Relaxed structures from a DFT study of Mg on Ga's site at the As core of the 30° Shockley partial in GaAs (F-43m)

They can include metastable forms and reference structures, such as a clean host or a free molecule. Learned potentials proposed many of the starting structures, and made any amorphous part.

The defect in the dipole's cell (As288Ga287Mg, charge -1), relaxed in r2SCAN:
576
Lattice="21.4436 -19.6645 0.9696 20.3312 19.6645 -0.8532 0 0 16.0337" pbc="T T T"
As 12.492 9.41 -0.369
Ga 28.721 10.224 -0.279
As 17.186 6.122 -0.195
As 24.147 6.121 -0.153
Ga 19.505 6.933 -0.157
Ga 26.453 6.936 -0.204
As 19.484 9.389 -0.166
As 26.424 9.386 -0.205
Ga 14.827 10.216 -0.24
Ga 21.8 10.203 -0.156
As 14.855 12.678 -0.208
Ga 24.212 3.669 -0.101
As 21.802 12.658 -0.117
Ga 17.187 13.488 -0.132
Ga 24.112 13.475 -0.141
As 24.133 15.928 -0.061
As 17.251 15.944 -0.043
Ga 19.582 16.777 -0.013
Ga 15.177 0.373 0.067
Ga 26.86 -2.855 0.232
As 12.965 -0.526 0.169
Ga 13.01 -2.934 0.328
As 31.643 -3.581 0.392
Ga 10.729 -6.299 0.485
Ga 31.623 -6.063 0.49
As 10.763 -3.898 0.506
As 8.391 -7.01 0.607
Ga 6.097 -2.902 0.737
Ga 33.999 -2.805 0.861
As 6.099 -0.432 0.909
Ga 3.877 0.445 0.994
As 41.223 -0.424 1.106
Ga 38.934 0.41 1.164
As 4.216 2.886 1.209
As 34.163 -0.364 1.281
Ga 6.585 3.682 1.261
As 6.636 6.143 1.366
Ga 34.488 3.748 1.508
As 34.527 6.19 1.539
Ga 8.98 6.939 1.546
As 11.416 2.781 1.639
Ga 11.327 10.256 1.608
As 32.189 2.997 1.676
As 13.681 6.118 1.704
Ga 29.907 6.996 1.676
As 29.891 9.433 1.701
As 9.56 -0.641 1.845
Ga 13.727 3.653 1.766
Ga 27.676 3.679 1.849
As 27.62 6.135 1.792
Ga 16.007 6.936 1.793
As 15.996 9.396 1.778
As 22.958 9.385 1.844
Ga 18.321 10.208 1.835
Ga 25.267 10.198 1.809
As 25.26 12.648 1.844
As 18.423 2.851 1.893
As 25.38 2.856 1.906
Ga 20.734 3.666 1.911
As 20.674 6.119 1.856
Ga 22.986 6.933 1.851
As 18.337 12.666 1.875
Ga 20.656 13.484 1.898
As 23.22 -0.42 2.041
As 30.043 -0.405 1.952
Ga 25.519 0.404 2.004
As 20.705 15.94 1.985
Ga 23.021 16.773 1.971
As 16.296 -0.422 2.112
Ga 11.775 0.356 2.066
Ga 18.583 0.403 2.068
As 18.73 -16.79 2.212
Ga 21.042 -15.959 2.178
As 21.045 -3.687 2.185
Ga 16.413 -2.873 2.22
Ga 23.355 -2.871 2.187
As 21.108 -13.504 2.252
Ga 16.5 -12.671 2.314
Ga 23.429 -12.686 2.259
As 16.504 -10.223 2.337
As 23.452 -10.229 2.287
Ga 18.813 -9.407 2.291
Ga 25.776 -9.414 2.327
As 18.791 -6.956 2.273
As 25.768 -6.956 2.301
Ga 21.102 -6.139 2.254
As 14.133 -3.74 2.331
As 28.052 -3.675 2.28
Ga 30.372 -2.818 2.317
Ga 14.166 -6.179 2.368
Ga 28.093 -6.131 2.372
Ga 9.557 -3.027 2.443
Ga 32.17 0.656 2.377
As 30.446 -10.249 2.477
Ga 11.877 -9.443 2.475
As 11.864 -7.005 2.507
As 32.792 -6.931 2.53
Ga 7.231 -6.205 2.627
As 7.246 -3.766 2.687
Ga 35.134 -6.149 2.754
As 35.19 -3.691 2.843
Ga 7.479 0.401 2.783
Ga 37.546 -2.89 2.94
As 2.812 -0.427 3
Ga 0.536 0.42 3.05
As 37.789 -0.436 3.151
Ga 35.507 0.367 3.247
As 7.789 2.823 3.259
As 35.615 2.856 3.463
Ga 10.173 3.572 3.571
As 10.161 6.066 3.576
Ga 33.379 6.988 3.566
As 12.492 9.403 3.639
Ga 31.083 3.848 3.692
As 31.05 6.262 3.684
Ga 12.489 6.924 3.682
Ga 28.737 10.223 3.726
As 14.92 2.844 3.823
As 28.84 2.863 3.841
As 17.184 6.119 3.815
Ga 26.462 6.948 3.802
As 19.486 9.39 3.841
As 26.431 9.398 3.802
Ga 14.823 10.217 3.77
As 14.845 12.681 3.803
As 21.914 2.852 3.925
Ga 17.245 3.662 3.88
Ga 24.215 3.67 3.904
As 24.157 6.124 3.853
Ga 19.505 6.933 3.852
Ga 21.804 10.207 3.852
As 21.815 12.664 3.889
Ga 17.177 13.486 3.882
Ga 24.129 13.485 3.865
As 24.178 15.944 3.942
Ga 22.067 0.401 4.038
Ga 28.913 0.383 3.976
As 17.232 15.942 3.978
Ga 19.559 16.773 4.003
As 19.779 -0.421 4.059
As 26.629 -0.419 4.052
Ga 15.059 0.398 4.077
As 22.18 -16.783 4.178
Ga 17.578 -15.966 4.234
Ga 24.511 -15.953 4.188
As 17.587 -3.697 4.218
As 24.533 -3.691 4.214
Ga 19.884 -2.873 4.183
Ga 26.848 -2.862 4.248
As 12.736 -0.446 4.197
As 17.641 -13.508 4.301
As 24.583 -13.497 4.269
Ga 19.951 -12.686 4.265
Ga 26.918 -12.686 4.327
As 19.967 -10.23 4.292
As 26.95 -10.222 4.346
Ga 22.284 -9.412 4.287
As 22.268 -6.958 4.267
Ga 17.637 -6.147 4.282
Ga 24.587 -6.144 4.29
Ga 12.949 -2.893 4.306
As 13.052 -10.244 4.446
Ga 15.355 -9.423 4.359
As 15.338 -6.981 4.352
As 29.297 -6.927 4.403
As 31.659 -3.58 4.396
Ga 29.284 -9.4 4.453
Ga 10.678 -6.149 4.503
Ga 31.628 -6.063 4.495
As 10.646 -3.677 4.527
As 8.386 -6.995 4.615
Ga 6.168 -2.906 4.738
As 6.398 -0.441 4.847
Ga 34.039 -2.843 4.854
Ga 32.255 0.651 4.861
Ga 4.08 0.416 4.956
As 41.145 -0.427 5.143
Ga 38.86 0.414 5.21
As 4.247 2.874 5.206
As 34.378 -0.43 5.277
Ga 6.6 3.675 5.26
As 6.646 6.139 5.361
Ga 34.51 3.753 5.488
As 34.535 6.192 5.55
Ga 8.989 6.927 5.542
As 32.227 2.976 5.64
Ga 11.327 10.256 5.615
As 11.381 2.782 5.688
As 13.673 6.109 5.72
Ga 29.903 7.007 5.714
As 29.891 9.442 5.722
Ga 13.721 3.641 5.795
Ga 27.669 3.685 5.827
As 27.616 6.14 5.8
Ga 16.004 6.93 5.803
As 15.995 9.391 5.784
Ga 18.322 10.205 5.842
Ga 25.269 10.198 5.818
As 30.242 -0.348 5.946
As 18.437 2.854 5.903
As 25.374 2.857 5.916
Ga 20.746 3.668 5.919
As 20.679 6.121 5.863
Ga 22.991 6.934 5.856
As 22.96 9.387 5.852
As 25.259 12.648 5.858
As 18.342 12.662 5.879
Ga 20.662 13.485 5.901
As 16.313 -0.426 6.048
Ga 18.6 0.404 6.031
Ga 25.487 0.404 6.043
As 20.717 15.941 5.982
Ga 23.034 16.78 5.964
As 23.202 -0.423 6.069
As 18.713 -16.788 6.226
Ga 21.03 -15.956 6.192
As 21.047 -3.69 6.202
Ga 16.418 -2.878 6.208
Ga 23.355 -2.873 6.2
As 21.101 -13.501 6.263
Ga 16.507 -12.673 6.323
Ga 23.422 -12.677 6.271
As 23.451 -10.221 6.296
Ga 18.816 -9.409 6.304
Ga 25.777 -9.404 6.338
As 18.794 -6.958 6.289
As 25.776 -6.945 6.309
Ga 21.104 -6.142 6.267
As 14.128 -3.719 6.29
As 28.074 -3.653 6.283
Ga 30.4 -2.78 6.315
Ga 11.631 0.378 6.252
As 16.51 -10.228 6.353
Ga 14.169 -6.168 6.352
Ga 28.102 -6.113 6.377
As 30.449 -10.257 6.478
Ga 11.88 -9.445 6.451
As 11.871 -7.008 6.452
As 32.788 -6.931 6.54
Ga 7.232 -6.212 6.645
Ga 9.531 -3.009 6.644
As 7.229 -3.772 6.731
Ga 35.129 -6.147 6.774
As 35.174 -3.688 6.879
As 2.868 -0.417 6.933
Ga 37.524 -2.879 6.961
Ga 0.58 0.42 7.003
Ga 7.353 0.434 6.966
As 37.702 -0.419 7.209
As 9.522 -0.613 7.26
Ga 35.409 0.445 7.338
As 7.761 2.856 7.288
As 35.599 2.902 7.485
Ga 10.16 3.601 7.617
As 10.153 6.086 7.589
Ga 33.372 6.996 7.574
As 12.493 9.409 7.646
Ga 31.084 3.731 7.677
As 31.07 6.183 7.682
Ga 12.487 6.933 7.695
Ga 28.725 10.229 7.738
As 14.948 2.85 7.834
As 28.812 2.888 7.839
As 17.194 6.131 7.824
Ga 26.456 6.939 7.813
As 26.428 9.39 7.812
Ga 14.828 10.215 7.777
As 14.855 12.677 7.808
Ga 29 0.444 7.911
As 21.913 2.851 7.938
Ga 17.259 3.677 7.887
Ga 24.216 3.672 7.915
As 24.151 6.124 7.863
Ga 19.513 6.94 7.86
As 19.488 9.394 7.851
Ga 21.805 10.208 7.861
As 21.808 12.662 7.899
Ga 17.187 13.487 7.885
Ga 24.119 13.48 7.875
As 26.701 -0.406 8.031
As 17.252 15.943 7.974
As 24.143 15.934 7.953
Ga 19.583 16.777 8.004
As 12.979 -0.459 8.12
As 19.74 -0.418 8.068
Ga 15.224 0.409 8.054
Ga 22.034 0.399 8.053
As 22.192 -16.784 8.176
Ga 24.522 -15.955 8.185
As 17.57 -3.691 8.225
As 24.544 -3.683 8.223
Ga 19.871 -2.87 8.189
Ga 26.861 -2.854 8.25
Ga 17.578 -15.961 8.252
As 17.64 -13.505 8.315
As 24.588 -13.499 8.267
Ga 19.951 -12.684 8.278
Ga 26.923 -12.692 8.328
As 19.972 -10.228 8.303
Ga 22.287 -9.409 8.299
As 22.275 -6.955 8.278
Ga 17.625 -6.143 8.289
Ga 24.594 -6.138 8.298
Ga 12.999 -2.918 8.307
As 26.951 -10.226 8.35
Ga 15.343 -9.418 8.363
As 15.321 -6.971 8.354
As 29.292 -6.926 8.408
As 31.642 -3.58 8.407
As 13.03 -10.22 8.457
Ga 29.282 -9.398 8.451
Ga 10.737 -6.298 8.502
Ga 31.622 -6.061 8.504
As 10.764 -3.89 8.516
As 8.397 -7.003 8.624
Ga 6.109 -2.896 8.755
Ga 33.999 -2.805 8.877
As 6.152 -0.422 8.903
Ga 3.912 0.443 8.998
As 41.223 -0.424 9.126
Ga 38.934 0.411 9.183
As 4.222 2.888 9.222
As 34.161 -0.363 9.299
Ga 6.587 3.689 9.287
As 6.638 6.151 9.377
Ga 34.488 3.749 9.526
Ga 8.978 6.96 9.546
As 34.527 6.19 9.558
Ga 11.328 10.264 9.622
As 11.426 2.81 9.679
As 32.189 2.997 9.694
As 13.688 6.132 9.724
Ga 29.908 7 9.693
As 29.893 9.439 9.718
As 9.608 -0.612 9.786
Ga 13.742 3.671 9.799
As 27.621 6.137 9.809
Ga 16.015 6.945 9.813
As 16.001 9.404 9.795
Ga 25.272 10.206 9.826
As 18.433 2.857 9.917
As 25.38 2.858 9.924
Ga 20.742 3.671 9.93
Ga 27.677 3.681 9.867
As 20.68 6.124 9.873
Ga 22.991 6.938 9.868
As 22.963 9.391 9.861
Ga 18.325 10.213 9.852
As 18.341 12.67 9.892
As 25.268 12.657 9.861
Ga 20.661 13.488 9.914
As 30.043 -0.404 9.97
Ga 25.519 0.405 10.023
As 20.712 15.944 10
Ga 23.03 16.776 9.986
As 16.309 -0.417 10.104
As 23.22 -0.419 10.061
Ga 11.815 0.387 10.066
Ga 18.593 0.406 10.068
As 18.73 -16.79 10.23
Ga 21.043 -15.959 10.197
As 21.046 -3.686 10.205
Ga 16.414 -2.87 10.227
Ga 23.356 -2.87 10.205
As 21.109 -13.504 10.271
Ga 16.5 -12.67 10.333
Ga 23.43 -12.685 10.279
As 23.452 -10.228 10.305
Ga 18.813 -9.406 10.309
Ga 25.777 -9.413 10.345
As 18.792 -6.955 10.292
As 25.769 -6.956 10.319
Ga 21.103 -6.138 10.272
As 14.128 -3.721 10.319
As 28.052 -3.674 10.297
Ga 30.373 -2.817 10.334
As 16.505 -10.222 10.357
Ga 14.164 -6.165 10.367
Ga 28.093 -6.13 10.388
Ga 32.169 0.657 10.395
As 30.445 -10.234 10.48
Ga 11.877 -9.431 10.494
As 11.863 -6.989 10.531
As 32.793 -6.925 10.544
Ga 9.571 -2.996 10.454
Ga 7.24 -6.194 10.645
As 7.261 -3.751 10.702
Ga 35.136 -6.146 10.77
Ga 7.519 0.425 10.785
As 35.191 -3.688 10.859
Ga 37.547 -2.889 10.956
As 2.837 -0.424 11.006
Ga 0.553 0.42 11.061
As 37.789 -0.435 11.168
Ga 35.507 0.368 11.264
As 7.808 2.847 11.273
As 35.616 2.857 11.48
Ga 10.181 3.658 11.594
As 10.154 6.126 11.569
Ga 33.379 6.993 11.583
Ga 31.082 3.85 11.709
As 31.05 6.264 11.7
Ga 12.494 6.946 11.699
As 12.496 9.42 11.654
Ga 28.739 10.233 11.743
As 14.924 2.852 11.845
As 17.189 6.127 11.834
Ga 26.463 6.951 11.819
As 26.434 9.403 11.819
Ga 14.828 10.227 11.787
As 14.848 12.689 11.819
As 21.914 2.853 11.945
As 28.84 2.864 11.858
Ga 17.242 3.67 11.899
Ga 24.215 3.672 11.923
As 24.158 6.126 11.87
Ga 19.508 6.938 11.87
As 19.49 9.395 11.859
Ga 21.807 10.211 11.869
As 21.818 12.668 11.906
Ga 17.181 13.491 11.899
Ga 24.132 13.489 11.882
Ga 28.912 0.383 11.995
As 17.236 15.946 11.993
As 24.185 15.948 11.958
Ga 19.564 16.775 12.018
As 12.789 -0.426 12.145
As 19.765 -0.417 12.077
As 26.627 -0.419 12.071
Ga 15.07 0.395 12.06
Ga 22.057 0.402 12.056
As 22.186 -16.783 12.193
Ga 24.516 -15.954 12.205
As 17.577 -3.69 12.234
As 24.532 -3.691 12.233
Ga 19.876 -2.869 12.198
Ga 17.578 -15.964 12.252
As 17.641 -13.506 12.319
As 24.588 -13.498 12.285
Ga 19.952 -12.684 12.283
Ga 26.923 -12.685 12.346
As 19.968 -10.228 12.31
Ga 22.284 -9.411 12.305
As 22.267 -6.956 12.286
Ga 17.631 -6.14 12.296
Ga 24.587 -6.144 12.308
Ga 12.958 -2.851 12.295
Ga 26.848 -2.863 12.266
As 26.953 -10.222 12.363
Ga 15.352 -9.411 12.373
As 15.33 -6.966 12.362
As 29.298 -6.926 12.419
As 31.66 -3.578 12.413
As 13.05 -10.237 12.463
Ga 29.286 -9.399 12.467
Ga 10.675 -6.106 12.524
Ga 31.629 -6.061 12.512
As 8.391 -6.984 12.633
As 10.644 -3.625 12.559
Ga 6.177 -2.898 12.755
Ga 34.04 -2.842 12.87
As 6.426 -0.436 12.857
Ga 32.255 0.652 12.878
Ga 4.101 0.415 12.968
As 41.153 -0.425 13.152
Ga 38.866 0.415 13.224
As 4.251 2.874 13.221
As 34.378 -0.429 13.294
Ga 6.605 3.669 13.282
As 6.651 6.136 13.378
Ga 34.51 3.755 13.505
As 11.345 2.871 13.63
As 34.535 6.194 13.565
Ga 8.991 6.939 13.561
Ga 11.328 10.261 13.633
As 32.227 2.977 13.657
As 13.683 6.132 13.733
Ga 29.902 7.009 13.731
As 29.89 9.445 13.738
Ga 13.676 3.667 13.791
Ga 27.668 3.685 13.844
As 27.616 6.141 13.817
Ga 16.008 6.945 13.821
As 16 9.403 13.801
Ga 25.266 10.195 13.835
As 18.429 2.852 13.922
As 25.373 2.857 13.933
Ga 20.738 3.666 13.937
As 20.677 6.12 13.88
Ga 22.988 6.932 13.873
As 22.957 9.384 13.869
Ga 18.325 10.211 13.859
As 25.253 12.642 13.875
As 18.345 12.667 13.896
Ga 20.664 13.488 13.917
As 30.242 -0.348 13.963
As 20.719 15.944 13.998
Ga 23.036 16.781 13.98
As 16.288 -0.42 14.072
As 23.193 -0.423 14.087
Ga 18.576 0.401 14.053
Ga 25.481 0.403 14.061
As 18.716 -16.787 14.241
Ga 21.033 -15.957 14.208
As 21.039 -3.687 14.218
Ga 16.4 -2.869 14.224
Ga 23.349 -2.873 14.217
As 21.104 -13.501 14.28
Ga 16.505 -12.667 14.339
Ga 23.425 -12.677 14.287
As 23.453 -10.221 14.312
Ga 18.813 -9.404 14.32
As 18.788 -6.953 14.305
As 25.777 -6.947 14.327
Ga 21.099 -6.139 14.284
As 14.11 -3.704 14.303
As 28.075 -3.655 14.301
Ga 30.401 -2.781 14.333
Mg 11.583 0.4 14.257
As 16.506 -10.219 14.368
Ga 25.78 -9.406 14.355
Ga 14.162 -6.149 14.365
Ga 28.104 -6.116 14.396
As 30.449 -10.249 14.497
Ga 11.876 -9.434 14.465
As 11.865 -6.995 14.466
As 32.79 -6.927 14.557
Ga 7.224 -6.216 14.662
As 7.218 -3.783 14.75
Ga 9.502 -2.972 14.704
Ga 35.13 -6.144 14.791
As 35.175 -3.686 14.895
As 2.872 -0.416 14.943
Ga 37.527 -2.877 14.977
Ga 0.583 0.419 15.015
Ga 7.328 0.397 15.022
As 37.706 -0.418 15.223
As 7.751 2.836 15.306
As 9.467 -0.614 15.399
Ga 35.411 0.445 15.353
As 35.6 2.902 15.5
Ga 10.151 3.615 15.583
As 10.145 6.097 15.614
Ga 33.371 6.997 15.588
Ga 31.084 3.731 15.694
As 31.069 6.183 15.698
Ga 12.483 6.934 15.708
As 14.917 2.827 15.833
Ga 28.999 0.443 15.927
As 28.812 2.887 15.856
Ga 17.227 3.664 15.898
As 26.7 -0.408 16.046
As 21.908 2.849 15.955
As 19.724 -0.418 16.091
Ga 22.022 0.397 16.073
As 22.193 -16.784 16.192
Ga 24.524 -15.957 16.201
As 17.559 -3.687 16.241
As 24.542 -3.684 16.238
Ga 19.862 -2.868 16.208
Ga 17.579 -15.959 16.267
As 17.64 -13.503 16.33
As 24.591 -13.5 16.284
Ga 19.951 -12.683 16.293
Ga 26.928 -12.696 16.345
As 19.971 -10.227 16.318
Ga 22.287 -9.409 16.314
As 22.273 -6.954 16.293
Ga 17.618 -6.138 16.307
Ga 24.593 -6.138 16.314
As 26.953 -10.23 16.369
Ga 15.339 -9.411 16.38
As 15.313 -6.962 16.37
As 29.294 -6.93 16.429
As 13.028 -10.219 16.469
Ga 29.285 -9.405 16.475
